Relaxed structures: K0.5Ag0.5SbO3/CaSnO3 on SrTiO3(001)

Each layer is strained to the substrate's lattice, and an alloy is one ordered cell. In a superlattice, the layers' middles were held while the interfaces relaxed.

Bulk K0.5Ag0.5SbO3, strained in its (001) plane, started from a⁻a⁻c⁻ tilts (K0.5Ag0.5SbO3), relaxed in r2SCAN:
{"group": "P2/c", "cell": {"a": 5.524, "b": 5.524, "c": 7.927, "beta": 90.14}, "sites": [["Ag", "2f", 0.5, 0.0001, 0.75], ["K", "2e", 0, 0.4992, 0.75], ["O", "2e", 0, 0.0318, 0.75], ["O", "2f", 0.5, 0.4448, 0.75], ["O", "4g", 0.2181, 0.282, 0.0158], ["O", "4g", 0.2846, 0.2161, 0.4729], ["Sb", "2a", 0, 0, 0], ["Sb", "2b", 0.5, 0.5, 0]]}
